Relaxed structures from a DFT study of Ag on C's site in SiC (P63mc)

They can include metastable forms and reference structures, such as a clean host or a free molecule. Learned potentials proposed many of the starting structures, and made any amorphous part.

A periodic cell (AgC47Si48, charge +2, atomic moments summing to 0.5 μB), relaxed in r2SCAN:
96
Lattice="0 0 10.0772 9.2335 5.3309 0 0 10.6619 0" pbc="T T T"
Si 4.628 2.676 -0.001
Si 0.001 5.338 -0.001
Si 3.088 5.345 0
Si 6.153 5.337 0.004
Si 1.546 7.988 0.017
Si 4.606 8.007 0.002
Si 3.08 10.669 0.002
Si 6.147 10.675 0.001
Si 7.689 13.318 0.016
C 1.601 2.719 1.805
C 7.644 8.043 1.812
C 4.626 2.679 1.886
C 0.001 5.338 1.891
C 3.088 5.348 1.887
C 6.16 5.342 1.898
C 1.541 8.002 1.899
C 4.613 8.012 1.888
C 0 10.655 1.855
C 3.074 10.674 1.896
C 6.149 10.676 1.887
C 7.695 13.332 1.899
Si 0.01 1.851 2.058
Si 3.09 1.792 2.495
Si 7.69 4.443 2.508
Si 1.55 4.468 2.498
Si 4.617 4.452 2.517
Si 0 7.113 2.519
Si 3.082 7.12 2.514
Si 6.145 7.121 2.498
Si 1.54 9.776 2.507
Si 4.615 9.784 2.518
Si 7.685 9.795 2.5
Si 6.154 12.446 2.514
Ag 9.219 6.874 4.3
C 4.623 4.45 4.413
C 1.554 4.479 4.402
C 3.085 7.113 4.408
C 6.137 7.113 4.407
C 1.559 9.748 4.415
C 4.606 9.78 4.414
C 7.681 9.806 4.405
C 3.093 12.444 4.402
C 6.148 12.431 4.407
C 9.231 12.432 4.417
C 7.667 15.07 4.416
Si 4.644 2.681 5.044
Si 0 5.337 5.048
Si 3.107 5.356 5.043
Si 4.584 8.014 5.045
Si 6.123 10.685 5.045
Si 1.745 2.809 5.135
Si 6.149 5.334 5.055
Si 1.55 7.946 5.054
Si 3.082 10.667 5.053
Si 7.677 13.273 5.051
Si 7.476 8.142 5.151
Si 9.228 15.51 5.291
C 4.625 2.67 6.922
C 0 5.332 6.926
C 3.085 5.339 6.922
C 6.155 5.333 6.929
C 1.54 7.985 6.938
C 4.606 8.003 6.924
C 3.077 10.665 6.928
C 6.147 10.668 6.925
C 7.692 13.315 6.937
C 1.552 2.676 6.957
C 7.676 8.008 6.969
C 9.232 15.943 7.051
Si 0 3.573 7.562
Si 3.119 3.579 7.571
Si 1.546 6.21 7.57
Si 4.619 6.23 7.566
Si 7.677 6.212 7.576
Si 0 8.819 7.629
Si 3.071 8.886 7.57
Si 6.116 8.909 7.577
Si 1.556 11.543 7.572
Si 7.689 11.541 7.569
Si 4.615 11.56 7.566
Si 6.162 14.216 7.57
C 0.002 3.564 9.439
C 3.111 3.579 9.436
C 6.126 8.909 9.442
C 1.545 0.898 9.45
C 6.168 3.561 9.46
C 1.544 6.218 9.459
C 4.623 6.234 9.456
C 7.689 6.226 9.452
C 0.001 8.852 9.487
C 3.07 8.893 9.46
C 7.693 11.548 9.459
C 4.614 11.564 9.456
Si 1.575 2.696 10.007
Si 7.662 8.024 10.01
Si 0 10.645 10.03

A periodic cell (AgC47Si48, charge +1), relaxed in r2SCAN:
96
Lattice="0 0 10.0772 9.2335 5.3309 0 0 10.6619 0" pbc="T T T"
Si 1.54 7.976 0.01
Si 7.691 13.305 0.01
C 1.591 2.702 1.814
C 7.659 8.024 1.828
C 9.23 15.978 1.848
C 0 5.323 1.88
C 3.087 5.337 1.883
C 6.156 5.335 1.884
C 1.54 7.989 1.893
C 4.611 7.998 1.885
C 3.075 10.664 1.884
C 6.148 10.663 1.885
C 4.625 13.33 1.883
C 7.692 13.319 1.892
Si 0.014 1.839 2.187
Si 4.619 4.443 2.514
Si 1.548 4.457 2.495
Si 3.077 7.11 2.521
Si 6.146 7.109 2.501
Si 1.538 9.769 2.5
Si 4.611 9.773 2.515
Si 7.687 9.781 2.5
Si 3.09 12.441 2.493
Si 6.155 12.434 2.519
Si 9.231 12.429 2.512
Si 7.686 15.098 2.501
Ag 0.02 1.331 4.416
C 4.618 4.44 4.409
C 7.636 4.413 4.389
C 1.55 4.47 4.397
C 3.073 7.109 4.415
C 6.132 7.105 4.405
C 1.571 9.77 4.386
C 4.608 9.77 4.41
C 7.686 9.784 4.402
C 3.099 12.439 4.399
C 6.157 12.419 4.411
C 9.229 12.403 4.399
Si 3.099 5.346 5.038
Si 6.145 5.328 5.043
Si 4.585 8.003 5.042
Si 3.082 10.662 5.042
Si 6.131 10.667 5.041
Si 9.231 10.652 5.042
Si 4.647 13.333 5.039
Si 1.716 2.787 5.101
Si 1.518 7.961 5.065
Si 7.521 8.099 5.12
Si 7.7 13.283 5.06
Si 9.218 15.236 5.37
C 1.547 2.665 6.937
C 3.085 5.322 6.917
C 6.155 5.322 6.924
C 4.61 7.991 6.922
C 3.071 10.653 6.922
C 6.145 10.651 6.921
C 9.232 10.652 6.924
C 4.621 13.319 6.918
C 1.556 7.963 6.954
C 7.676 7.995 6.957
C 7.671 13.294 6.953
C 9.227 15.951 7.073
Si 3.108 3.561 7.556
Si 1.55 6.197 7.569
Si 4.617 6.218 7.557
Si 7.682 6.205 7.575
Si 3.075 8.871 7.567
Si 6.126 8.89 7.566
Si 9.232 8.885 7.553
Si 1.544 11.537 7.567
Si 4.613 11.546 7.557
Si 7.682 11.529 7.568
Si 9.23 14.146 7.604
Si 6.156 14.202 7.568
C 0.001 3.546 9.434
C 3.102 3.56 9.433
C 4.617 6.22 9.448
C 6.133 8.89 9.441
C 1.544 11.547 9.448
C 4.615 11.548 9.448
C 1.542 6.201 9.457
C 7.685 6.215 9.454
C -0.001 8.834 9.477
C 3.071 8.881 9.458
C 7.691 11.53 9.456
C 6.163 14.21 9.458
Si 1.565 2.676 10.018
Si 7.671 8.004 10.025
Si 9.23 15.962 10.031
Si -0.001 5.32 10.071
Si 3.084 5.329 10.072
Si 6.15 5.325 10.074
Si 4.607 7.994 10.076
Si 3.079 10.658 10.073
Si 6.147 10.659 10.075
Si 4.626 13.322 10.072

A periodic cell (AgC47Si48, atomic moments summing to 0.5 μB), relaxed in r2SCAN:
96
Lattice="0 0 10.0772 9.2335 5.3309 0 0 10.6619 0" pbc="T T T"
Si 4.614 2.684 0.011
Si 3.078 5.347 0.011
Si 6.145 5.342 0.014
Si 1.523 7.992 0.021
Si 4.593 8.015 0.011
Si 3.055 10.675 0.009
Si 6.128 10.674 0.013
Si 9.218 10.664 0.008
Si 7.681 13.321 0.02
C 1.606 2.729 1.784
C 7.612 8.046 1.801
C 9.213 15.948 1.821
C 4.617 2.682 1.895
C 6.148 5.346 1.905
C 3.075 5.356 1.895
C 1.523 8.002 1.906
C 4.594 8.015 1.895
C 3.05 10.679 1.903
C 6.133 10.675 1.9
C 9.218 10.662 1.901
C 7.679 13.327 1.902
Si 9.23 7.157 2.079
Si 3.068 1.806 2.507
Si 7.685 4.445 2.523
Si 1.541 4.454 2.511
Si 4.605 4.457 2.526
Si 3.062 7.127 2.525
Si 6.137 7.129 2.515
Si 1.502 9.787 2.52
Si 4.591 9.787 2.527
Si 7.669 9.77 2.517
Si 6.142 12.444 2.526
Si 9.215 12.44 2.529
Ag 0.052 1.712 4.303
C 1.561 4.522 4.41
C 4.601 4.452 4.421
C 3.057 7.142 4.417
C 6.078 7.109 4.419
C 1.501 9.784 4.428
C 4.582 9.784 4.423
C 7.67 9.765 4.423
C 3.124 12.449 4.411
C 6.144 12.418 4.417
C 9.21 12.431 4.425
C 7.623 15.034 4.426
Si 6.13 5.332 5.049
Si 3.087 5.378 5.046
Si 4.562 8.02 5.049
Si 3.048 10.682 5.049
Si 6.114 10.668 5.049
Si 9.22 10.655 5.047
Si 4.638 13.338 5.047
Si 1.512 7.981 5.054
Si 7.662 13.277 5.054
Si 1.793 2.847 5.17
Si 7.473 8.058 5.169
Si 9.14 15.699 5.237
C 4.617 2.675 6.93
C 6.138 5.336 6.934
C 3.074 5.352 6.929
C 1.521 7.99 6.938
C 4.588 8.011 6.933
C 3.055 10.671 6.93
C 6.128 10.67 6.932
C 9.217 10.665 6.93
C 7.677 13.315 6.941
C 1.562 2.698 7.004
C 7.644 8.014 7.002
C 9.207 15.94 7.048
Si 1.528 0.893 7.572
Si 3.108 3.588 7.584
Si 6.15 3.557 7.574
Si 1.53 6.217 7.571
Si 4.605 6.237 7.572
Si 7.666 6.217 7.586
Si 3.05 8.893 7.572
Si 6.102 8.913 7.59
Si 9.22 8.9 7.568
Si 7.672 11.543 7.573
Si 4.596 11.565 7.569
Si 9.217 14.164 7.616
C 1.529 0.897 9.448
C 3.111 3.591 9.444
C 6.105 8.916 9.447
C 9.22 8.9 9.444
C 6.156 3.564 9.466
C 1.53 6.218 9.465
C 4.612 6.241 9.464
C 7.671 6.226 9.456
C 3.051 8.896 9.465
C 7.675 11.548 9.465
C 4.596 11.569 9.463
C 9.22 14.177 9.471
Si 1.56 2.697 10.023
Si 7.653 8.021 10.033
Si 9.216 15.976 10.043

A periodic cell (AgC47Si48, atomic moments summing to 0.5 μB), relaxed in r2SCAN:
96
Lattice="0 0 10.0772 9.2335 5.3309 0 0 10.6619 0" pbc="T T T"
Si 4.629 2.679 0.003
Si 3.092 5.344 0.004
Si 6.158 5.339 0.004
Si 1.539 7.986 0.016
Si 4.608 8.011 0
Si 3.071 10.673 0
Si 6.144 10.669 0
Si 7.693 13.314 0.016
C 1.603 2.723 1.788
C 7.63 8.045 1.794
C 9.224 15.966 1.825
C 4.629 2.679 1.888
C 6.16 5.343 1.893
C 3.089 5.352 1.888
C 1.538 8.001 1.9
C 4.609 8.013 1.885
C 3.065 10.677 1.893
C 6.146 10.671 1.888
C 9.232 10.663 1.888
C 7.691 13.325 1.896
Si 9.228 7.174 2.139
Si 3.079 1.803 2.5
Si 7.693 4.443 2.517
Si 1.552 4.457 2.504
Si 4.619 4.454 2.519
Si 3.078 7.125 2.521
Si 6.151 7.125 2.504
Si 1.517 9.787 2.509
Si 4.606 9.785 2.519
Si 7.684 9.775 2.507
Si 6.154 12.44 2.521
Si 9.229 12.439 2.521
Ag 0.13 1.58 4.349
C 1.576 4.529 4.402
C 4.615 4.451 4.413
C 3.078 7.139 4.412
C 6.11 7.107 4.406
C 1.526 9.78 4.411
C 4.598 9.78 4.414
C 7.686 9.768 4.41
C 6.153 12.408 4.411
C 9.226 12.428 4.416
C 3.131 12.451 4.403
C 7.617 15.015 4.412
Si 0 5.324 5.037
Si 6.146 5.33 5.039
Si 3.104 5.377 5.039
Si 4.587 8.016 5.039
Si 3.064 10.681 5.041
Si 6.131 10.66 5.039
Si 4.652 13.336 5.039
Si 7.674 13.27 5.049
Si 1.526 7.98 5.051
Si 7.542 8.044 5.117
Si 1.798 2.86 5.158
Si 9.149 15.568 5.278
C 0.001 5.33 6.921
C 3.09 5.347 6.923
C 6.155 5.333 6.925
C 1.541 7.986 6.936
C 4.607 8.007 6.923
C 3.068 10.67 6.923
C 6.146 10.664 6.921
C 4.632 13.333 6.923
C 7.689 13.308 6.939
C 1.578 2.697 6.995
C 7.673 8.005 6.967
C 9.222 15.93 7.073
Si 1.54 0.892 7.566
Si 0.003 3.563 7.557
Si 3.123 3.583 7.576
Si 1.548 6.213 7.564
Si 4.622 6.234 7.562
Si 7.684 6.215 7.577
Si 3.069 8.889 7.564
Si 6.128 8.902 7.566
Si 7.687 11.537 7.565
Si 4.613 11.56 7.559
Si 6.166 14.215 7.567
Si 9.232 14.157 7.617
C 1.541 0.897 9.446
C 0.001 3.563 9.435
C 3.124 3.586 9.441
C 6.123 8.91 9.432
C 1.546 6.214 9.457
C 4.625 6.236 9.454
C 7.686 6.225 9.45
C 0 8.837 9.477
C 3.067 8.893 9.457
C 7.69 11.542 9.456
C 4.611 11.564 9.453
C 6.171 14.222 9.459
Si 1.573 2.695 10.019
Si 7.666 8.019 10.022
Si 9.229 15.971 10.039
Si 0 5.33 10.075

A periodic cell (AgC47Si48, charge -2, atomic moments summing to 0.5 μB), relaxed in r2SCAN:
96
Lattice="0 0 10.0772 9.2335 5.3309 0 0 10.6619 0" pbc="T T T"
C 1.592 2.674 1.811
C 7.635 8.019 1.754
C 0.01 10.594 1.798
C 0.021 5.313 1.865
C 3.099 5.332 1.875
C 6.177 5.316 1.864
C 1.552 7.981 1.872
C 4.616 7.994 1.855
C 3.077 10.659 1.863
C 6.159 10.659 1.859
C 4.636 13.319 1.875
C 7.705 13.305 1.872
Si 9.212 7.095 2.191
Si 1.562 4.42 2.507
Si 4.634 4.434 2.506
Si 0.012 7.09 2.505
Si 3.091 7.108 2.514
Si 6.161 7.104 2.478
Si 1.535 9.763 2.496
Si 4.616 9.77 2.492
Si 7.699 9.752 2.472
Si 3.084 12.439 2.501
Si 6.167 12.424 2.515
Si 7.718 15.085 2.504
C 7.725 9.821 4.348
C 4.636 4.434 4.398
C 1.611 4.496 4.396
C 6.069 7.048 4.351
C 0.016 7.089 4.397
C 3.09 7.134 4.4
Ag 9.026 7.353 4.431
C 1.554 9.746 4.391
C 4.593 9.788 4.37
C 3.157 12.428 4.39
C 6.17 12.411 4.402
C 7.694 15.031 4.395
Si 0.034 5.308 5.01
Si 6.18 5.312 5.007
Si 3.125 5.362 5.021
Si 1.553 7.974 5.017
Si 4.629 8.03 5.038
Si 6.145 10.616 5.043
Si 3.076 10.666 5.01
Si 4.658 13.321 5.021
Si 7.7 13.274 5.016
Si 0.001 10.52 5.099
Si 1.781 2.771 5.153
Si 7.076 8.315 5.283
C 0.017 5.312 6.901
C 3.108 5.334 6.91
C 6.176 5.323 6.9
C 1.548 7.974 6.905
C 4.582 7.976 6.93
C 3.09 10.656 6.904
C 6.158 10.7 6.929
C 4.646 13.331 6.91
C 7.715 13.307 6.905
C 1.627 2.684 7.011
C 7.719 7.974 7.01
C 0.026 10.603 6.97
Si 0.037 3.535 7.538
Si 1.564 6.202 7.537
Si 4.634 6.222 7.545
Si 7.723 6.196 7.541
Si 3.075 8.873 7.544
Si 6.134 8.897 7.479
Si 1.559 11.546 7.545
Si 7.706 11.538 7.543
Si 4.628 11.563 7.547
Si 6.186 14.202 7.537
Si 3.139 3.572 7.569
Si 0.017 8.838 7.554
C 0.019 3.554 9.423
C 3.135 3.575 9.445
C 1.562 6.206 9.435
C 4.643 6.22 9.44
C 7.703 6.202 9.422
C 0.014 8.839 9.427
C 3.075 8.884 9.436
C 6.127 8.906 9.385
C 1.552 11.543 9.428
C 7.71 11.532 9.438
C 4.617 11.556 9.44
C 6.183 14.203 9.434
Si 1.571 2.67 10.031
Si 4.627 8.005 10.048
Si 7.673 8.006 9.99
Si 0.01 10.634 10.027
Si 6.154 10.651 10.05
Si 0.019 5.315 10.057
Si 3.107 5.331 10.071
Si 6.178 5.321 10.058
Si 1.549 7.98 10.065
Si 3.078 10.661 10.059
Si 4.638 13.328 10.071
Si 7.711 13.305 10.065

A periodic cell (AgC47Si48, charge -2, atomic moments summing to 0.6 μB), relaxed in r2SCAN:
96
Lattice="0 0 10.0772 9.2335 5.3309 0 0 10.6619 0" pbc="T T T"
Si 4.627 2.678 0.002
Si 3.095 5.332 0.002
Si 6.168 5.337 0.002
Si 1.536 7.979 0.008
Si 4.607 8.006 0.006
Si 9.232 10.649 0
Si 3.066 10.666 -0.001
Si 6.14 10.667 0.008
Si 7.699 13.312 0.007
C 1.602 2.701 1.789
C 7.642 8.021 1.806
C 9.23 15.933 1.807
C 3.089 5.339 1.884
C 6.166 5.336 1.89
C 1.54 7.983 1.891
C 4.606 8 1.887
C 9.229 10.649 1.888
C 3.065 10.663 1.888
C 6.145 10.667 1.89
C 4.631 13.331 1.884
C 7.693 13.315 1.888
Si 0.01 1.782 2.2
Si 3.077 1.788 2.509
Si 1.549 4.434 2.51
Si 4.623 4.445 2.52
Si 3.078 7.108 2.531
Si 6.155 7.12 2.517
Si 1.519 9.767 2.52
Si 4.606 9.775 2.523
Si 7.68 9.757 2.521
Si 6.156 12.437 2.531
Si 9.23 12.427 2.524
Si 7.705 15.096 2.518
Ag 0.093 1.834 4.418
C 1.581 4.545 4.392
C 4.632 4.451 4.407
C 3.078 7.115 4.417
C 6.061 7.111 4.407
C 1.55 9.708 4.414
C 4.598 9.777 4.414
C 7.644 9.815 4.414
C 3.188 12.422 4.391
C 6.161 12.433 4.417
C 9.228 12.42 4.415
C 7.65 15.019 4.407
Si 4.644 2.681 5.04
Si 3.105 5.346 5.04
Si 6.167 5.336 5.025
Si 1.539 7.955 5.037
Si 4.575 8.012 5.035
Si 9.227 10.638 5.026
Si 3.055 10.666 5.026
Si 6.121 10.682 5.037
Si 7.687 13.282 5.036
Si 7.461 8.086 5.149
Si 9.196 15.748 5.147
Si 1.911 2.879 5.189
C 6.158 5.331 6.918
C 3.091 5.35 6.928
C 1.536 7.975 6.926
C 4.601 8.006 6.927
C 3.067 10.663 6.917
C 6.137 10.668 6.926
C 9.23 10.65 6.918
C 4.641 13.328 6.928
C 7.695 13.308 6.927
C 1.575 2.685 7.031
C 7.639 8.019 7.01
C 9.226 15.932 7.009
Si 1.53 0.888 7.552
Si 3.114 3.574 7.551
Si 1.546 6.205 7.557
Si 4.621 6.232 7.558
Si 7.695 6.218 7.553
Si 0.001 8.839 7.58
Si 3.062 8.882 7.556
Si 6.118 8.907 7.58
Si 9.23 8.876 7.552
Si 7.685 11.536 7.556
Si 4.609 11.561 7.558
Si 6.169 14.211 7.558
C 0.001 3.558 9.438
C 3.132 3.584 9.434
C 7.692 6.217 9.439
C 1.543 11.547 9.438
C 1.544 6.205 9.455
C 4.63 6.232 9.454
C 0.004 8.837 9.45
C 3.065 8.884 9.452
C 6.117 8.91 9.45
C 7.689 11.538 9.452
C 4.608 11.56 9.454
C 6.175 14.219 9.454
Si 1.573 2.684 10.023
Si 7.674 8.007 10.038
Si 0 10.637 10.039

A periodic cell (AgC91Si92, charge -1), relaxed in r2SCAN:
184
Lattice="1.5389 7.9964 10.0772 10.7724 7.9964 0 -9.2335 10.6619 0" pbc="T T T"
Si 6.161 5.342 0
Si -4.614 7.999 0.008
Si -1.542 7.984 0.016
Si 1.544 7.983 0.015
Si -3.083 10.66 0.014
Si -0.001 10.653 0.016
Si 3.078 10.659 0.01
Si -1.539 13.33 0.013
Si 1.555 13.335 -0.001
Si 4.62 13.332 0.003
Si 0.004 15.996 0.001
Si 3.084 15.992 -0.001
C 1.615 2.709 1.76
C 9.185 10.687 1.801
C 1.534 18.621 1.82
C -0.001 5.322 1.88
C 3.094 5.339 1.874
C -4.618 7.997 1.895
C -1.541 7.989 1.899
C 1.545 7.988 1.898
C 4.624 8 1.886
C 7.702 8.001 1.886
C -6.165 10.664 1.884
C -3.084 10.66 1.898
C -0.003 10.658 1.898
C 3.075 10.657 1.895
C 6.154 10.663 1.882
C -4.603 13.333 1.879
C -1.535 13.327 1.895
C 1.542 13.328 1.89
C 4.62 13.326 1.893
C 7.696 13.325 1.889
C -3.065 16.003 1.881
C 0.002 15.994 1.889
C 3.078 15.999 1.893
Si 10.793 9.807 2.187
Si -1.539 4.421 2.511
Si 1.554 4.441 2.488
Si -3.081 7.102 2.521
Si 0.001 7.096 2.523
Si 3.09 7.106 2.529
Si 6.164 7.113 2.519
Si -4.628 9.775 2.523
Si -1.544 9.769 2.525
Si 1.536 9.766 2.526
Si 4.618 9.774 2.517
Si 7.701 9.781 2.501
Si -6.151 12.45 2.486
Si -3.075 12.442 2.53
Si 0.004 12.439 2.523
Si 3.079 12.439 2.518
Si 6.157 12.437 2.515
Si -4.602 15.112 2.511
Si -1.535 15.105 2.52
Si 1.541 15.107 2.518
Si 4.613 15.107 2.517
Si 0.01 17.773 2.512
Si 3.057 17.782 2.518
C 1.539 4.526 4.368
C -0.008 7.101 4.415
C 3.094 7.116 4.417
C -4.63 9.767 4.416
C -1.549 9.77 4.414
C 1.531 9.767 4.415
C 4.607 9.778 4.41
C 7.654 9.759 4.405
C -6.098 12.393 4.369
C -3.07 12.441 4.418
C 0.005 12.435 4.414
C 3.078 12.436 4.411
C 6.151 12.438 4.41
C 9.227 12.411 4.416
C -4.576 15.124 4.388
C -1.538 15.089 4.415
C 1.538 15.098 4.414
C 4.612 15.106 4.412
C 7.691 15.097 4.415
C -0.038 17.725 4.414
C -3.077 17.772 4.414
C 3.051 17.773 4.423
Ag 1.878 20.584 4.448
Si -0.003 5.32 5.034
Si -1.543 7.994 5.035
Si 1.545 7.984 5.034
Si 4.619 8 5.034
Si -3.09 10.667 5.035
Si -0.007 10.658 5.033
Si 3.069 10.659 5.032
Si 6.131 10.663 5.035
Si -1.54 13.317 5.034
Si 1.54 13.321 5.035
Si 4.613 13.33 5.031
Si 7.684 13.323 5.041
Si -3.066 15.995 5.036
Si -0.009 15.96 5.047
Si 3.069 15.984 5.046
Si 6.151 15.991 5.039
Si -1.549 18.651 5.042
Si 4.603 18.656 5.042
Si -4.622 13.361 5.066
Si -6.12 15.977 5.061
Si 9.071 10.672 5.154
Si 1.462 18.471 5.192
Si -7.044 13.709 5.331
C 1.534 7.994 6.918
C -3.085 10.652 6.919
C -0.008 10.661 6.916
C 3.077 10.663 6.915
C 6.156 10.662 6.92
C -1.529 13.327 6.919
C 1.544 13.328 6.92
C 4.62 13.332 6.913
C 7.692 13.328 6.928
C 10.774 13.316 6.922
C -3.071 15.992 6.93
C -0.001 15.979 6.938
C 3.078 15.987 6.936
C 6.15 15.995 6.926
C 9.228 15.985 6.92
C -4.604 18.666 6.92
C -1.536 18.654 6.933
C 4.608 18.663 6.932
C -4.571 13.31 6.959
C -6.139 16.036 6.952
C 1.524 18.599 7.033
C -0.039 21.331 7.004
C 3.071 21.317 7.047
Si -0.005 8.882 7.54
Si 3.081 8.879 7.538
Si -1.554 11.553 7.54
Si 1.535 11.551 7.537
Si 4.624 11.556 7.534
Si 4.654 22.231 7.538
Si 7.671 11.564 7.593
Si -3.061 14.212 7.569
Si 0.001 14.205 7.559
Si 3.082 14.21 7.557
Si 6.155 14.222 7.555
Si 9.237 14.211 7.556
Si 1.536 16.838 7.611
Si -7.686 16.878 7.554
Si -4.606 16.895 7.566
Si -1.537 16.876 7.567
Si 4.613 16.884 7.565
Si 7.693 16.879 7.553
Si -3.075 19.55 7.558
Si -0.009 19.537 7.598
Si 3.069 19.537 7.591
Si 6.161 19.547 7.568
Si 1.532 22.21 7.586
C 3.083 8.882 9.422
C -1.558 11.562 9.418
C 1.539 11.555 9.42
C 4.647 11.57 9.403
C 6.162 14.224 9.446
C 9.239 14.219 9.449
C 7.697 16.884 9.449
C 10.77 16.88 9.426
C 3.08 24.861 9.434
C -3.07 14.223 9.462
C 0.001 14.21 9.452
C 3.081 14.21 9.45
C -4.607 16.886 9.459
C -1.534 16.88 9.462
C 1.539 16.857 9.492
C 4.615 16.879 9.459
C -3.076 19.55 9.453
C -0.005 19.543 9.481
C 3.077 19.541 9.478
C 6.151 19.544 9.461
C -1.542 22.224 9.473
C 1.538 22.214 9.472
C 4.639 22.222 9.463
Si 1.539 7.984 10.037
Si -0.016 10.67 10.025
Si 3.106 10.677 10.004
Si -1.54 13.325 10.075
Si 1.539 13.32 10.069
Si 4.627 13.329 10.066
Si 6.16 15.996 10.076
Si 9.24 15.997 10.069
Si -4.62 18.661 10.072
Si 7.694 18.662 10.07
Si -3.076 21.329 10.075

A periodic cell (AgC91Si92, charge +1), relaxed in r2SCAN:
184
Lattice="1.5389 7.9964 10.0772 10.7724 7.9964 0 -9.2335 10.6619 0" pbc="T T T"
Si 6.158 5.336 0.005
Si -4.621 7.996 0.004
Si -1.548 7.976 0.028
Si 1.546 7.976 0.028
Si 4.62 7.996 0.001
Si -0.002 10.646 0.022
Si -3.083 10.655 0.013
Si 3.076 10.656 0.013
Si -1.539 13.325 0.014
Si 1.541 13.325 0.014
Si 4.618 13.323 0.006
Si 0.002 15.993 0.002
Si 3.078 15.996 0.003
C 1.617 2.725 1.763
C 9.163 10.718 1.768
C 1.538 18.648 1.838
C 0 5.327 1.89
C 3.091 5.338 1.883
C -4.626 7.999 1.891
C -1.548 7.986 1.907
C 1.547 7.986 1.907
C 4.624 7.998 1.889
C 7.703 8.002 1.891
C -6.165 10.669 1.893
C -3.085 10.658 1.897
C -0.003 10.656 1.902
C 3.077 10.657 1.896
C 6.152 10.664 1.879
C -4.61 13.331 1.885
C -1.537 13.326 1.896
C 1.538 13.326 1.896
C 4.613 13.326 1.891
C 7.683 13.334 1.885
C -3.071 15.998 1.892
C 0.003 15.996 1.891
C 3.074 15.999 1.892
Si 10.779 9.883 2.076
Si -1.551 4.449 2.499
Si 1.553 4.451 2.496
Si -3.091 7.109 2.523
Si -0.001 7.103 2.526
Si 3.089 7.108 2.522
Si 6.162 7.112 2.522
Si -4.626 9.774 2.523
Si -1.544 9.767 2.525
Si 1.538 9.767 2.526
Si 4.618 9.772 2.516
Si 7.697 9.785 2.488
Si -3.077 12.436 2.518
Si 0 12.434 2.526
Si 3.077 12.435 2.522
Si 6.153 12.438 2.514
Si -6.154 12.453 2.491
Si -4.61 15.107 2.517
Si -1.537 15.103 2.521
Si 1.539 15.103 2.521
Si 4.612 15.103 2.52
Si 0.007 17.773 2.512
Si 3.068 17.776 2.514
Ag 1.541 20.138 4.268
C 1.549 4.463 4.406
C -0.002 7.103 4.418
C 3.085 7.113 4.415
C -4.63 9.771 4.416
C -1.546 9.767 4.415
C 1.537 9.769 4.415
C 4.618 9.767 4.41
C 7.694 9.767 4.401
C -6.153 12.436 4.406
C -3.082 12.429 4.412
C -0.003 12.432 4.417
C 3.077 12.432 4.414
C 6.156 12.432 4.41
C 9.226 12.452 4.407
C -4.612 15.103 4.413
C -1.549 15.085 4.415
C 1.537 15.089 4.417
C 4.621 15.088 4.414
C 7.686 15.107 4.416
C -0.027 17.726 4.422
C 3.094 17.737 4.423
C -3.071 17.768 4.417
Si -0.002 5.336 5.042
Si -1.544 7.994 5.039
Si 1.539 7.995 5.037
Si 4.624 7.995 5.039
Si -3.087 10.652 5.036
Si -0.006 10.655 5.034
Si 3.076 10.657 5.034
Si 6.14 10.663 5.036
Si -4.596 13.332 5.043
Si -1.543 13.315 5.037
Si 1.537 13.313 5.04
Si 4.616 13.317 5.035
Si 7.673 13.343 5.042
Si -6.132 16.012 5.042
Si -3.074 15.99 5.043
Si 6.147 15.992 5.042
Si 9.07 10.766 5.143
Si -0.012 15.941 5.056
Si 3.083 15.945 5.056
Si -1.54 18.651 5.051
Si 4.614 18.653 5.053
Si 3.244 21.437 5.136
Si 1.53 18.191 5.346
C 1.539 7.991 6.92
C -3.092 10.654 6.917
C -0.008 10.658 6.917
C 3.083 10.659 6.917
C 6.166 10.652 6.919
C -4.62 13.323 6.93
C -1.546 13.323 6.919
C 1.539 13.323 6.924
C 4.622 13.324 6.917
C 7.694 13.324 6.929
C 10.771 13.32 6.926
C -6.151 15.989 6.927
C -3.076 15.99 6.93
C -0.004 15.972 6.949
C 3.08 15.973 6.948
C 6.15 15.991 6.928
C 9.228 15.986 6.923
C -4.61 18.653 6.923
C -1.531 18.651 6.934
C 4.605 18.655 6.935
C -0.009 21.326 6.977
C 3.085 21.326 6.971
C 1.537 18.578 7.12
Si -0.006 8.88 7.541
Si 3.082 8.88 7.54
Si -1.559 11.549 7.532
Si 1.537 11.547 7.535
Si 4.63 11.551 7.533
Si -7.693 16.876 7.549
Si 7.677 11.56 7.588
Si -3.079 14.213 7.56
Si -0.008 14.195 7.565
Si 3.084 14.196 7.564
Si 6.155 14.217 7.558
Si 9.232 14.215 7.561
Si -4.612 16.881 7.561
Si -1.539 16.869 7.572
Si 4.615 16.872 7.572
Si 7.69 16.878 7.555
Si -3.075 19.541 7.561
Si -0.009 19.532 7.602
Si 3.082 19.533 7.601
Si 6.151 19.541 7.562
Si 1.539 22.22 7.584
Si 4.636 22.221 7.589
Si 1.538 16.807 7.656
C 3.083 8.886 9.428
C -1.573 11.565 9.407
C 1.539 11.556 9.418
C 4.651 11.566 9.405
C 7.694 16.881 9.45
C 10.766 16.882 9.429
C 3.078 24.865 9.434
C -3.084 14.219 9.452
C -0.005 14.203 9.458
C 3.082 14.203 9.458
C 6.161 14.219 9.45
C 9.236 14.216 9.454
C 1.537 16.84 9.522
C -4.618 16.884 9.455
C -1.538 16.875 9.464
C 4.612 16.876 9.463
C -3.077 19.545 9.455
C -0.005 19.542 9.481
C 3.077 19.543 9.479
C 6.146 19.544 9.454
C -1.537 22.216 9.468
C 1.54 22.209 9.466
C 4.622 22.214 9.469
Si 1.538 7.987 10.028
Si -0.034 10.685 9.991
Si 3.113 10.685 9.989
Si -1.55 13.326 10.07
Si 1.539 13.32 10.072
Si 4.628 13.327 10.069
Si 9.235 15.995 10.07
Si -4.621 18.661 10.073
Si 7.688 18.66 10.065
Si -3.074 21.324 10.073
